Relaxed point defects in GeS2 (P21/c)

Each is one defect in a periodic cell, named by the atoms that it adds and removes. Nearby atoms may have rearranged, and its site needn't be the most stable one. Unless it was free, the lattice is the bulk crystal's, which may come from another functional.

Au in place of one Ge atom (AuGe31S64, charge +2, atomic moments summing to 0.7 μB), loosely relaxed in r2SCAN+rVV10:
96
Lattice="6.5523 0 11.4484 6.886 0 -11.4385 0 16.1224 0" pbc="T T T"
S 7.3 5.471 -10.055
S 7.913 10.976 -9.061
Ge 5.716 10.584 -8.919
Ge 5.552 5.027 -8.727
Ge 7.956 13.072 -8.307
Ge 7.716 2.412 -8.16
S 5.559 2.911 -8.011
S 8.981 7.774 -7.54
S 8.211 0.527 -7.102
S 9.007 4.021 -7.116
S 5.498 6.375 -6.962
S 4.948 10.002 -6.902
S 6.257 13.437 -6.914
Au 8.736 7.765 -5.069
S 8.259 10.094 -4.998
S 9.349 5.514 -4.871
S 7.374 2.358 -4.555
S 3.952 2.608 -4.637
S 10.742 2.555 -4.41
S 5.398 15.523 -4.261
S 4.563 12.113 -4.174
S 4.178 8.608 -4.007
Ge 2.183 7.96 -3.354
Ge 5.665 3.037 -3.301
S 7.981 13.103 -3.233
Ge 9 2.247 -3.05
Ge 2.333 2.402 -3.107
S 5.847 5.255 -3.061
Ge 5.822 13.651 -3.124
Ge 8.055 5.392 -2.996
Ge 8.015 10.881 -2.942
Ge 4.562 10.441 -2.757
S 8.639 7.525 -2.732
Ge 11.45 10.613 -2.5
Ge 4.583 0.058 -2.278
S 2.369 0.376 -2.177
Ge 11.308 0.001 -2.148
S 9.091 0.289 -2.018
S 8.889 3.914 -1.561
S 2.424 3.937 -1.494
S 6.375 10.217 -1.534
S 5.589 1.886 -1.4
S 9.584 10.389 -1.373
S 1.658 7.397 -1.281
S 12.346 1.725 -1.176
S 2.965 10.586 -1.187
S 11.834 14.242 -1.103
S 5.073 14.338 -1.123
S 8.418 1.909 1.232
S 10.507 5.412 1.227
S 7.071 5.483 1.232
S 1.712 1.929 1.288
S 3.722 5.569 1.401
S 1.14 14.411 1.351
S 7.808 14.426 1.373
S 11.851 8.659 1.466
S 4.393 12.246 1.543
S 4.975 8.698 1.552
S 11.045 12.186 1.557
S 11.092 15.765 2.217
Ge 2.196 0.006 2.329
Ge 8.891 0.023 2.326
S 4.399 15.807 2.278
S 7.733 10.973 2.394
Ge 8.791 5.703 2.624
Ge 5.54 10.629 2.558
Ge 5.457 5.062 2.713
Ge 2.046 5.674 2.848
Ge 7.779 13.078 3.137
Ge 11.107 13.736 3.148
Ge 7.652 2.511 3.246
Ge 4.405 13.762 3.174
S 5.453 2.946 3.373
Ge 11.018 8.116 3.475
S 8.818 7.732 3.553
Ge 4.39 8.152 3.625
S 8.773 4.182 4.235
S 8.09 0.62 4.34
S 5.435 6.393 4.517
S 4.83 10.069 4.626
S 2.704 13.474 4.585
S 6.102 13.465 4.563
S 9.415 13.492 4.579
S 7.132 2.737 7.029
S 8.202 6.128 7.006
S 5.23 15.619 7.249
S 7.196 9.631 7.339
S 4.484 12.112 7.324
S 5.445 8.743 7.936
S 7.889 13.212 8.132
Ge 5.693 13.721 8.296
Ge 5.47 3.048 8.49
Ge 7.641 5.495 9.094
Ge 7.759 11.242 9.103
S 5.452 5.129 9.298
S 6.092 11.054 10.513

Ag in place of one Ge atom (AgGe31S64, charge -3), relaxed in r2SCAN+rVV10:
96
Lattice="6.5523 0 11.4484 6.886 0 -11.4385 0 16.1224 0" pbc="T T T"
S 7.353 5.338 -10.27
Ge 5.733 10.534 -8.951
S 7.935 10.913 -9.014
Ge 5.682 4.975 -8.836
Ge 7.884 2.452 -8.218
Ge 7.969 12.985 -8.216
S 5.687 2.862 -8.135
S 9.032 4.112 -7.266
S 8.265 0.573 -7.076
S 5.649 6.306 -7.059
S 4.944 9.935 -6.931
S 6.28 13.378 -6.821
S 7.848 9.575 -4.706
S 7.285 2.64 -4.558
S 10.68 2.688 -4.57
S 3.935 2.768 -4.579
S 8.784 6.068 -4.51
S 5.065 15.57 -4.42
S 4.483 12.035 -4.024
S 7.928 13.473 -3.666
Ge 8.992 8.168 -3.61
S 11.225 8.499 -3.488
Ge 2.432 8.16 -3.355
S 4.601 8.531 -3.419
Ge 5.853 13.701 -3.334
Ge 2.257 2.435 -3.157
Ge 5.614 3.125 -3.157
Ge 8.981 2.422 -3.142
Ag 8.009 11.149 -2.735
S 5.672 5.228 -2.483
Ge 7.899 5.632 -2.542
Ge 4.461 0.01 -2.375
Ge 11.144 10.437 -2.357
Ge 4.667 10.559 -2.352
Ge 11.216 0.023 -2.309
S 2.252 0.43 -2.198
S 9.017 0.397 -2.222
S 2.186 3.941 -1.533
S 8.929 3.904 -1.509
S 8.249 7.534 -1.508
S 5.54 1.763 -1.416
S 12.295 1.781 -1.379
S 1.535 7.496 -1.382
S 5.066 14.344 -1.26
S 2.8 10.677 -1.099
S 11.677 14.319 -1.144
S 9.628 10.624 -0.894
S 6.23 10.752 -0.931
S 3.876 5.357 1.139
S 7.193 5.379 1.144
S 10.608 5.367 1.149
S 1.79 1.796 1.233
S 8.528 1.813 1.224
S 5.122 8.642 1.293
S 11.929 8.606 1.432
S 4.564 12.299 1.442
S 1.142 14.338 1.444
S 7.839 14.368 1.398
S 11.118 12.178 1.526
S 11.145 15.703 2.306
Ge 5.603 10.54 2.351
S 7.817 10.89 2.387
S 4.42 15.715 2.374
Ge 2.226 16.054 2.383
Ge 8.947 16.053 2.356
Ge 8.891 5.643 2.539
Ge 5.529 5.001 2.583
Ge 2.174 5.634 2.555
Ge 7.808 12.975 3.145
Ge 7.732 2.463 3.21
Ge 4.425 13.627 3.206
Ge 11.164 13.64 3.194
S 5.539 2.888 3.293
Ge 4.364 8.065 3.332
Ge 11.12 8.039 3.436
S 2.168 7.637 3.506
S 8.913 7.652 3.491
S 8.868 4.137 4.17
S 8.128 0.585 4.346
S 5.485 6.36 4.33
S 4.805 9.966 4.388
S 2.743 13.344 4.642
S 6.144 13.349 4.586
S 9.438 13.405 4.591
S 7.115 2.707 6.88
S 8.537 6.257 6.962
S 7.805 9.795 7.117
S 5.148 15.503 7.157
S 4.39 11.956 7.386
S 7.755 13.259 8.176
Ge 5.437 3.126 8.293
Ge 5.548 13.589 8.295
S 5.456 5.252 8.939
Ge 7.666 5.643 8.917
Ge 7.767 11.141 8.899
S 6.107 10.776 10.307

Ag in place of one Ge atom (AgGe31S64, charge -1), loosely relaxed in r2SCAN+rVV10:
96
Lattice="6.5523 0 11.4484 6.886 0 -11.4385 0 16.1224 0" pbc="T T T"
S 7.407 5.328 -10.279
S 8.012 10.927 -9.037
Ge 5.682 4.92 -8.927
Ge 5.818 10.516 -8.939
Ge 8.046 13.031 -8.305
Ge 7.893 2.445 -8.193
S 5.69 2.816 -8.233
S 9.017 4.114 -7.2
S 8.31 0.554 -7.083
S 5.62 6.262 -7.148
S 5.025 9.849 -6.951
S 6.341 13.417 -6.92
S 7.188 2.557 -4.749
S 3.758 2.76 -4.698
S 8.737 6.323 -4.685
S 7.977 9.855 -4.358
S 5.167 15.514 -4.415
S 4.562 11.958 -4.228
S 10.183 3.144 -3.735
S 4.539 8.457 -3.481
S 11.289 8.589 -3.492
Ge 5.582 3.07 -3.422
Ge 2.336 8.108 -3.372
Ge 9.103 8.137 -3.443
S 7.82 13.315 -3.303
Ge 2.115 2.502 -3.231
Ge 5.614 13.672 -3.241
Ag 8.064 1.016 -3.085
Ge 7.953 5.519 -2.75
S 5.759 5.147 -2.555
Ge 4.56 10.49 -2.574
Ge 7.91 11.209 -2.594
Ge 11.276 10.61 -2.541
Ge 4.297 0.064 -2.447
S 2.09 0.414 -2.424
S 9.181 3.746 -2.025
Ge 11.223 0.005 -1.89
S 5.346 1.81 -1.547
S 2.303 3.947 -1.549
S 8.294 7.379 -1.505
S 1.638 7.551 -1.32
S 4.75 14.328 -1.281
S 9.149 15.979 -1.338
S 2.854 10.825 -1.184
S 6.248 10.77 -1.167
S 12.364 1.818 -1.093
S 9.548 10.799 -1.145
S 12.209 14.293 -1.009
S 8.493 1.855 1.118
S 7.2 5.321 1.067
S 10.605 5.331 1.065
S 3.869 5.364 1.14
S 1.902 1.855 1.268
S 7.896 14.315 1.341
S 11.978 8.635 1.364
S 5.212 8.663 1.382
S 1.284 14.381 1.38
S 11.198 12.15 1.538
S 4.51 12.215 1.56
S 11.186 15.712 2.18
Ge 8.974 16.092 2.2
S 4.523 15.733 2.363
Ge 2.322 16.103 2.385
Ge 5.543 4.95 2.528
Ge 8.898 5.615 2.466
Ge 5.642 10.538 2.518
S 7.837 10.926 2.45
Ge 2.189 5.593 2.592
Ge 7.749 2.467 3.143
Ge 11.196 13.696 3.128
Ge 7.848 13.042 3.157
Ge 4.494 13.681 3.226
S 5.547 2.862 3.274
Ge 11.128 7.997 3.341
S 8.921 7.657 3.366
Ge 4.41 8.03 3.378
S 2.214 7.653 3.454
S 8.851 4.156 4.128
S 8.194 0.574 4.23
S 5.542 6.317 4.288
S 4.841 9.901 4.513
S 2.774 13.392 4.615
S 6.189 13.382 4.616
S 9.512 13.453 4.566
S 6.819 2.901 7.025
S 8.333 6.241 7.007
S 7.812 9.806 7.084
S 4.36 12.191 7.357
S 4.969 15.703 7.387
S 7.797 13.27 7.923
Ge 5.642 13.793 8.308
Ge 5.324 3.252 8.661
Ge 7.783 11.224 8.795
Ge 7.672 5.648 9.073
S 5.496 5.35 9.402
S 6.131 10.845 10.252

Ag in place of one Ge atom (AgGe31S64, charge +1), loosely relaxed in r2SCAN+rVV10:
96
Lattice="6.5523 0 11.4484 6.886 0 -11.4385 0 16.1224 0" pbc="T T T"
S 7.36 5.3 -10.269
Ge 5.659 4.929 -8.877
Ge 5.853 10.496 -8.892
S 8.053 10.872 -8.928
Ge 7.929 2.463 -8.172
Ge 8.067 12.972 -8.195
S 5.728 2.86 -8.051
S 9.122 4.12 -7.249
S 5.518 6.275 -7.122
S 8.33 0.589 -7.027
S 4.971 9.873 -6.926
S 6.392 13.333 -6.763
S 3.899 2.666 -4.664
S 8.077 6.643 -4.717
S 10.457 2.108 -4.299
S 7.974 10.151 -4.317
S 5.365 15.627 -4.258
S 7.382 3.22 -4.116
S 4.626 12.084 -4.072
Ge 8.884 8.297 -3.469
S 11.114 8.429 -3.505
S 4.59 8.514 -3.479
Ge 2.39 8.042 -3.403
Ge 2.131 2.376 -3.309
Ge 5.359 3.31 -3.13
Ge 5.755 13.752 -3.091
S 9.501 0.828 -2.986
S 7.969 13.483 -3.048
Ge 7.304 5.972 -2.727
S 8.385 3.999 -2.473
Ge 11.292 10.433 -2.532
Ge 4.606 10.524 -2.486
Ge 7.989 11.339 -2.45
S 2.208 0.36 -2.358
S 5.156 5.416 -2.416
Ge 11.498 16.086 -2.363
Ge 4.413 0.092 -2.326
S 2.089 3.851 -1.656
S 8.071 7.625 -1.472
S 1.501 7.38 -1.448
S 12.464 1.696 -1.333
S 5.343 1.924 -1.335
S 11.631 14.214 -1.205
S 2.896 10.621 -1.058
S 9.639 10.788 -1.076
S 6.286 10.87 -1.081
S 4.886 14.408 -1.126
Ag 7.908 1.877 -0.997
S 7.227 5.321 0.944
S 3.829 5.343 1.021
S 10.609 5.281 1.056
S 8.939 1.876 1.242
S 1.808 1.803 1.265
S 5.262 8.653 1.336
S 11.985 8.629 1.405
S 8 14.417 1.368
S 1.181 14.334 1.483
S 4.495 12.18 1.59
S 11.301 12.191 1.592
S 4.456 15.706 2.339
Ge 5.538 4.927 2.361
Ge 8.873 5.65 2.399
S 7.879 10.946 2.364
S 11.328 15.692 2.38
Ge 2.253 16.066 2.417
Ge 9.144 16.053 2.372
Ge 2.2 5.599 2.532
Ge 5.685 10.514 2.502
S 5.578 2.772 2.94
Ge 7.772 2.486 3.107
Ge 7.905 13.032 3.125
Ge 4.502 13.665 3.231
S 8.861 7.686 3.296
Ge 4.453 7.984 3.316
Ge 11.278 13.639 3.263
S 2.244 7.651 3.397
Ge 11.069 8.031 3.357
S 8.787 4.2 4.089
S 5.546 6.211 4.176
S 8.18 0.627 4.268
S 4.936 9.813 4.497
S 6.248 13.405 4.567
S 9.513 13.434 4.606
S 2.825 13.399 4.673
S 6.952 2.639 6.782
S 8.453 6.21 6.861
S 7.851 9.767 7.122
S 5.513 15.439 7.146
S 4.51 11.932 7.276
Ge 5.34 2.989 8.316
S 7.864 13.155 8.317
Ge 5.682 13.533 8.287
S 5.338 5.154 8.825
Ge 7.565 5.552 8.812
Ge 7.82 11.032 8.944
S 6.111 10.606 10.311

Ag in place of one Ge atom (AgGe31S64, charge +3), loosely relaxed in r2SCAN+rVV10:
96
Lattice="6.5523 0 11.4484 6.886 0 -11.4385 0 16.1224 0" pbc="T T T"
S 7.264 5.259 -10.266
Ge 5.569 4.903 -8.847
Ge 5.705 10.492 -8.8
S 7.933 10.93 -8.809
Ge 7.779 2.434 -8.206
Ge 7.892 13.093 -8.227
S 5.586 2.804 -8.113
S 8.948 4.082 -7.226
S 8.209 0.569 -7.054
S 5.531 6.239 -7.067
S 4.885 9.849 -6.837
S 6.247 13.48 -6.8
S 9.56 13.419 -6.745
Ag 9.361 10.838 -6.416
S 8.399 6.43 -4.894
S 3.967 2.566 -4.569
S 8.033 9.705 -4.561
S 10.679 2.696 -4.513
S 7.297 3.032 -4.338
S 5.543 15.531 -4.151
S 9.297 8.07 -4.147
S 4.725 12.037 -4.083
S 4.339 8.596 -3.794
Ge 2.316 7.937 -3.259
Ge 2.234 2.297 -3.168
Ge 7.621 5.1 -3.231
S 8.082 13.066 -3.06
Ge 9.092 2.459 -2.99
Ge 5.373 3.115 -2.974
Ge 5.899 13.633 -3.018
Ge 4.626 10.451 -2.563
Ge 8.03 10.888 -2.579
S 5.534 5.282 -2.464
Ge 11.533 10.521 -2.358
S 2.325 0.266 -2.257
Ge 11.228 0.044 -2.214
Ge 4.543 16.105 -2.223
S 8.996 0.434 -2.132
S 8.975 4.251 -1.654
S 2.312 3.797 -1.524
S 12.258 1.793 -1.274
S 9.664 10.116 -1.253
S 5.518 1.779 -1.238
S 1.707 7.311 -1.234
S 6.378 10.27 -1.214
S 2.988 10.635 -1.056
S 5.026 14.269 -1.055
S 11.717 14.31 -1.084
S 8.412 1.811 1.245
S 3.795 5.336 1.186
S 7.091 5.315 1.193
S 10.496 5.339 1.164
S 1.755 1.815 1.259
S 1.144 14.368 1.424
S 5.139 8.616 1.473
S 11.913 8.618 1.493
S 7.784 14.311 1.475
S 4.383 12.147 1.671
S 11.132 12.144 1.651
S 11.067 15.687 2.277
S 4.407 15.716 2.41
Ge 2.205 16.096 2.408
Ge 8.868 16.066 2.373
Ge 5.432 4.898 2.624
Ge 2.065 5.566 2.565
Ge 8.793 5.586 2.582
Ge 5.573 10.496 2.591
S 7.761 10.865 2.566
Ge 11.087 13.69 3.249
Ge 7.643 2.434 3.257
Ge 7.772 12.988 3.253
Ge 4.427 13.676 3.281
S 5.444 2.811 3.372
S 2.074 7.636 3.432
Ge 4.284 7.937 3.425
S 8.815 7.626 3.497
Ge 11.014 7.978 3.454
S 8.798 4.093 4.217
S 8.082 0.553 4.38
S 5.358 6.249 4.401
S 4.773 9.798 4.613
S 6.091 13.343 4.691
S 9.415 13.402 4.684
S 7.089 2.661 6.919
S 8.347 6.156 7.008
S 5.151 15.557 7.217
S 7.321 9.636 7.459
S 4.476 11.999 7.451
S 5.591 8.701 8.059
S 7.842 13.233 8.206
Ge 5.451 3.095 8.367
Ge 5.631 13.709 8.356
Ge 7.68 5.469 9.047
S 5.477 5.18 9.146
Ge 7.805 11.267 9.194
S 6.148 11.076 10.624

Ag in place of one Ge atom (AgGe31S64, charge -2, atomic moments summing to 0.7 μB), relaxed in r2SCAN+rVV10:
96
Lattice="6.5523 0 11.4484 6.886 0 -11.4385 0 16.1224 0" pbc="T T T"
S 7.311 5.324 -10.31
Ge 5.637 4.959 -8.877
Ge 5.748 10.528 -8.889
S 7.943 10.93 -8.934
Ge 7.849 2.462 -8.25
S 5.65 2.852 -8.166
Ge 7.955 13.021 -8.19
S 9.003 4.128 -7.306
S 8.243 0.59 -7.101
S 5.594 6.277 -7.089
S 4.943 9.889 -6.889
S 6.223 13.412 -6.846
S 8.51 9.755 -4.654
S 7.291 2.613 -4.645
S 10.694 2.618 -4.613
S 3.923 2.735 -4.632
S 8.905 6.112 -4.588
S 5.058 15.562 -4.437
S 4.321 12.005 -4.008
S 7.761 13.252 -3.838
Ge 9.315 8.082 -3.547
Ge 5.706 13.662 -3.372
Ge 5.624 3.121 -3.251
S 11.534 8.333 -3.267
Ge 2.265 2.424 -3.179
Ge 8.971 2.369 -3.216
Ge 2.457 8.155 -3.243
S 4.637 8.527 -3.16
S 5.7 5.255 -2.667
Ge 7.924 5.61 -2.659
Ag 8.04 11.143 -2.675
Ge 4.484 0.041 -2.38
S 8.97 0.348 -2.274
Ge 11.283 10.347 -2.317
Ge 4.631 10.624 -2.275
Ge 11.175 16.102 -2.306
S 2.279 0.433 -2.187
S 2.203 3.931 -1.558
S 8.913 3.879 -1.604
S 8.312 7.495 -1.578
S 5.58 1.802 -1.472
S 12.264 1.731 -1.387
S 1.496 7.46 -1.323
S 5.096 14.351 -1.283
S 11.603 14.283 -1.112
S 9.61 10.387 -0.959
S 6.268 11.031 -0.953
S 2.823 10.726 -0.948
S 3.853 5.373 1.095
S 7.158 5.387 1.098
S 10.573 5.369 1.102
S 1.762 1.804 1.203
S 8.487 1.847 1.194
S 5.142 8.698 1.322
S 11.965 8.62 1.449
S 1.138 14.336 1.446
S 7.78 14.393 1.401
S 4.491 12.319 1.537
S 11.104 12.138 1.561
S 11.112 15.714 2.22
Ge 8.916 16.088 2.319
Ge 5.578 10.581 2.437
S 7.785 10.939 2.442
S 4.409 15.746 2.372
Ge 2.209 16.074 2.365
Ge 5.498 5.009 2.545
Ge 2.142 5.631 2.499
Ge 8.858 5.658 2.492
Ge 7.704 2.493 3.19
Ge 7.773 13.034 3.17
Ge 11.128 13.678 3.153
S 5.509 2.907 3.284
Ge 4.328 8.085 3.322
Ge 4.41 13.691 3.264
S 2.132 7.66 3.406
S 8.881 7.68 3.418
Ge 11.091 8.026 3.417
S 8.83 4.176 4.143
S 8.126 0.614 4.319
S 5.443 6.377 4.291
S 4.742 9.962 4.433
S 6.126 13.395 4.635
S 9.424 13.473 4.584
S 2.715 13.415 4.682
S 7.118 2.653 6.864
S 8.575 6.303 7.004
S 7.881 9.83 7.245
S 5.118 15.425 7.178
S 4.395 11.875 7.448
Ge 5.436 3.058 8.272
S 7.746 13.273 8.273
Ge 5.529 13.543 8.356
S 5.452 5.188 8.919
Ge 7.653 5.626 8.923
Ge 7.809 11.176 9.024
S 6.129 10.836 10.434

Ag in place of one Ge atom (AgGe31S64, atomic moments summing to 0.6 μB), loosely relaxed in r2SCAN+rVV10:
96
Lattice="6.5523 0 11.4484 6.886 0 -11.4385 0 16.1224 0" pbc="T T T"
S 7.384 5.307 -10.305
Ge 5.684 4.898 -8.929
Ge 5.877 10.485 -8.912
S 8.079 10.856 -8.933
Ge 7.946 2.437 -8.2
Ge 8.094 12.964 -8.215
S 5.743 2.829 -8.113
S 9.084 4.111 -7.241
S 5.561 6.246 -7.167
S 8.341 0.563 -7.057
S 4.991 9.84 -6.954
S 6.416 13.323 -6.782
S 10.517 2.408 -4.572
S 3.969 2.723 -4.597
S 8.142 6.562 -4.605
S 7.936 10.091 -4.278
S 5.371 15.666 -4.234
S 4.628 12.116 -4.083
S 7.449 3.211 -3.989
S 11.119 8.471 -3.466
S 4.575 8.557 -3.451
Ge 2.376 8.095 -3.402
Ge 8.895 8.269 -3.405
Ge 2.151 2.438 -3.3
S 7.961 13.456 -3.05
Ge 5.757 13.781 -3.087
Ge 5.416 3.331 -3.04
S 9.14 0.518 -2.943
Ge 7.395 5.905 -2.592
Ge 11.218 0.058 -2.47
Ge 11.272 10.489 -2.52
Ge 4.579 10.572 -2.485
S 2.2 0.408 -2.363
Ge 7.953 11.324 -2.44
Ge 4.399 0.126 -2.302
S 8.413 3.912 -2.293
S 5.214 5.437 -2.326
S 2.087 3.906 -1.645
S 12.323 1.749 -1.492
S 1.468 7.434 -1.464
S 8.114 7.631 -1.388
S 5.342 1.914 -1.261
S 11.605 14.327 -1.248
S 2.856 10.733 -1.086
S 9.612 10.809 -1.062
S 6.252 10.878 -1.062
S 4.871 14.418 -1.126
Ag 7.911 1.452 -1.031
S 10.622 5.249 1.02
S 7.224 5.268 0.989
S 3.856 5.315 1.064
S 1.85 1.786 1.242
S 8.859 1.843 1.247
S 5.255 8.633 1.345
S 12.021 8.623 1.37
S 8.018 14.388 1.375
S 1.22 14.314 1.456
S 4.518 12.176 1.597
S 11.343 12.187 1.568
Ge 5.547 4.902 2.43
Ge 8.906 5.597 2.396
S 7.889 10.912 2.366
S 4.493 15.694 2.353
S 11.33 15.677 2.376
Ge 9.143 16.042 2.382
Ge 2.286 16.051 2.396
Ge 2.197 5.578 2.537
Ge 5.691 10.496 2.502
S 5.586 2.768 3.076
Ge 7.924 13.001 3.123
Ge 7.782 2.456 3.164
Ge 11.298 13.625 3.249
Ge 4.53 13.655 3.247
S 8.903 7.652 3.253
Ge 4.46 7.969 3.334
Ge 11.109 7.998 3.317
S 2.255 7.622 3.428
S 8.851 4.172 4.102
S 5.567 6.221 4.218
S 8.217 0.589 4.307
S 4.942 9.809 4.5
S 6.276 13.371 4.577
S 9.544 13.377 4.598
S 2.837 13.391 4.668
S 7.044 2.705 6.736
S 8.494 6.259 6.862
S 7.848 9.821 7.102
S 5.322 15.487 7.063
S 4.477 11.969 7.284
Ge 5.275 3.039 8.125
S 7.801 13.234 8.24
Ge 5.607 13.648 8.259
S 5.357 5.202 8.755
Ge 7.554 5.589 8.795
Ge 7.782 11.125 8.899
S 6.108 10.671 10.3

Ag in place of one Ge atom (AgGe31S64, charge +2, atomic moments summing to 0.7 μB), loosely relaxed in r2SCAN+rVV10:
96
Lattice="6.5523 0 11.4484 6.886 0 -11.4385 0 16.1224 0" pbc="T T T"
S 7.365 5.304 -10.25
Ge 5.659 4.919 -8.868
Ge 5.862 10.483 -8.889
S 8.06 10.865 -8.935
Ge 7.928 2.452 -8.174
Ge 8.067 12.965 -8.203
S 5.732 2.849 -8.042
S 9.131 4.097 -7.231
S 5.504 6.26 -7.111
S 8.33 0.577 -7.034
S 4.97 9.863 -6.926
S 6.387 13.315 -6.77
S 3.861 2.671 -4.704
S 8.116 6.592 -4.703
S 7.958 10.103 -4.321
S 5.396 15.634 -4.25
S 10.38 2.256 -4.157
S 7.293 3.221 -4.211
S 4.61 12.091 -4.067
Ge 8.91 8.279 -3.464
S 11.132 8.413 -3.493
S 4.596 8.522 -3.481
Ge 2.397 8.066 -3.416
Ge 2.128 2.36 -3.312
Ge 5.288 3.335 -3.166
S 7.974 13.446 -3.084
Ge 5.765 13.743 -3.093
S 9.529 0.914 -2.905
Ge 7.231 6.018 -2.73
S 8.339 3.974 -2.623
Ge 11.283 10.427 -2.521
Ge 4.594 10.53 -2.483
Ge 7.976 11.311 -2.459
S 5.102 5.439 -2.445
Ge 4.454 0.089 -2.315
S 2.247 0.369 -2.319
Ge 11.584 16.108 -2.273
S 2.093 3.851 -1.669
S 1.519 7.397 -1.454
S 8.069 7.613 -1.466
S 5.361 1.977 -1.357
S 12.512 1.732 -1.253
S 11.636 14.224 -1.158
S 2.884 10.626 -1.059
S 9.614 10.746 -1.075
S 6.276 10.863 -1.082
S 4.939 14.419 -1.111
Ag 7.924 2.048 -1.036
S 7.223 5.317 0.919
S 3.818 5.349 1.029
S 10.621 5.273 1.052
S 8.959 1.855 1.217
S 1.818 1.797 1.268
S 5.245 8.646 1.344
S 12.007 8.608 1.414
S 7.99 14.401 1.354
S 1.181 14.325 1.473
S 4.489 12.171 1.591
S 11.296 12.165 1.589
Ge 5.539 4.923 2.349
S 4.46 15.699 2.337
Ge 8.875 5.648 2.379
S 7.877 10.938 2.354
S 11.336 15.672 2.351
Ge 9.151 16.021 2.355
Ge 2.259 16.053 2.411
Ge 5.684 10.509 2.504
Ge 2.203 5.591 2.556
S 5.588 2.756 2.892
Ge 7.776 2.472 3.084
Ge 7.901 13.02 3.118
Ge 4.499 13.657 3.231
S 8.858 7.683 3.272
Ge 4.462 7.975 3.334
Ge 11.281 13.623 3.251
Ge 11.069 8.022 3.358
S 2.255 7.629 3.451
S 8.778 4.193 4.065
S 8.195 0.618 4.247
S 5.564 6.193 4.17
S 4.955 9.805 4.504
S 6.245 13.393 4.566
S 9.512 13.443 4.591
S 2.82 13.394 4.669
S 6.925 2.574 6.789
S 8.468 6.227 6.852
S 7.853 9.787 7.113
S 5.465 15.456 7.19
S 4.465 11.939 7.293
S 7.835 13.172 8.307
Ge 5.651 13.522 8.307
Ge 5.417 3.009 8.381
S 5.36 5.169 8.832
Ge 7.595 5.577 8.806
Ge 7.813 11.046 8.939
S 6.102 10.633 10.313

Cu in place of one Ge atom (CuGe31S64, charge -3), relaxed in r2SCAN+rVV10:
96
Lattice="6.5523 0 11.4484 6.886 0 -11.4385 0 16.1224 0" pbc="T T T"
S 7.353 5.336 -10.285
Ge 5.742 10.534 -8.96
S 7.944 10.915 -9.035
Ge 5.68 4.975 -8.853
Ge 7.887 2.46 -8.221
S 5.689 2.863 -8.15
Ge 7.98 12.986 -8.236
S 9.019 4.134 -7.265
S 8.276 0.582 -7.08
S 5.645 6.31 -7.08
S 4.966 9.926 -6.938
S 6.302 13.364 -6.822
S 7.272 2.687 -4.567
S 10.682 2.711 -4.599
S 3.951 2.759 -4.588
S 8.664 6.181 -4.502
S 7.749 9.773 -4.391
S 5.218 15.531 -4.375
S 4.49 12.044 -4.024
Ge 8.912 8.238 -3.503
S 4.591 8.514 -3.471
S 11.15 8.528 -3.484
Ge 2.42 8.144 -3.369
S 7.97 13.256 -3.408
Ge 2.262 2.427 -3.181
Ge 8.981 2.431 -3.176
Ge 5.896 13.637 -3.244
Ge 5.608 3.123 -3.141
Ge 7.877 5.642 -2.517
Cu 7.945 11.137 -2.539
S 5.658 5.211 -2.419
Ge 4.673 10.531 -2.393
Ge 11.109 10.486 -2.389
Ge 4.489 16.107 -2.375
Ge 11.203 0.015 -2.341
S 2.273 0.405 -2.266
S 8.999 0.378 -2.316
S 2.195 3.924 -1.548
S 8.957 3.911 -1.54
S 5.535 1.751 -1.408
S 12.263 1.774 -1.394
S 1.547 7.476 -1.387
S 8.245 7.504 -1.415
S 5.018 14.327 -1.216
S 11.662 14.315 -1.172
S 2.808 10.645 -1.116
S 6.271 10.742 -1.004
S 9.538 10.741 -0.991
S 3.877 5.342 1.133
S 7.193 5.357 1.141
S 10.603 5.368 1.136
S 1.808 1.807 1.233
S 8.542 1.814 1.222
S 5.166 8.648 1.265
S 11.917 8.618 1.409
S 4.571 12.287 1.433
S 1.144 14.353 1.435
S 7.863 14.37 1.391
S 11.135 12.192 1.534
Ge 5.63 10.54 2.34
S 11.164 15.708 2.322
S 7.843 10.894 2.373
S 4.431 15.711 2.363
Ge 2.238 16.06 2.38
Ge 8.964 16.056 2.356
Ge 2.173 5.636 2.539
Ge 8.89 5.64 2.532
Ge 5.528 4.983 2.579
Ge 7.825 12.978 3.136
Ge 7.737 2.461 3.207
Ge 4.438 13.623 3.194
Ge 11.174 13.646 3.209
S 5.541 2.871 3.292
Ge 4.386 8.061 3.299
Ge 11.114 8.042 3.414
S 2.182 7.653 3.46
S 8.908 7.655 3.475
S 8.873 4.135 4.164
S 8.135 0.583 4.343
S 5.482 6.351 4.316
S 4.827 9.957 4.37
S 2.75 13.344 4.627
S 6.157 13.351 4.574
S 9.445 13.402 4.598
S 7.112 2.712 6.869
S 8.51 6.243 6.948
S 7.776 9.78 7.126
S 5.177 15.511 7.138
S 4.397 11.974 7.343
S 7.763 13.246 8.183
Ge 5.431 3.124 8.282
Ge 5.558 13.592 8.274
Ge 7.663 5.627 8.911
Ge 7.753 11.126 8.909
S 5.453 5.243 8.956
S 6.07 10.789 10.303
